Relaxed structures from a DFT study of gaseous WH2F3; name: trifluorodihydridotungsten

They can include metastable forms and fragments. An ion may have rearranged or come apart. Learned potentials proposed many of the starting structures.

The neutral form of WH2F3 (3 F, 2 H and 1 W atoms, doublet), relaxed in ωB97X-D3(BJ):
6
pbc="F F F"
W 0.116 0.016 0.065
H 0.1 -0.854 -1.372
H -1.276 0.695 0.711
F 1.692 0.226 0.948
F -0.631 -1.571 0.753
F -0.001 1.488 -1.105

The cation of WH2F3 (3 F, 2 H and 1 W atoms, charge +1, singlet), relaxed in ωB97X-D3(BJ):
6
pbc="F F F"
W 0.096 0.012 0.053
H 0.06 -0.849 -1.375
H -1.284 0.694 0.696
F 1.647 0.207 0.916
F -0.569 -1.5 0.747
F 0.051 1.435 -1.036

The anion of WH2F3 (3 F, 2 H and 1 W atoms, charge -1, singlet), relaxed in ωB97X-D3(BJ):
6
pbc="F F F"
W 0.101 0.022 0.069
H -0.525 -0.714 -1.352
H -1.596 0.243 -0.088
F 1.719 0.381 1.164
F -0.143 -1.555 1.058
F 0.443 1.623 -0.851
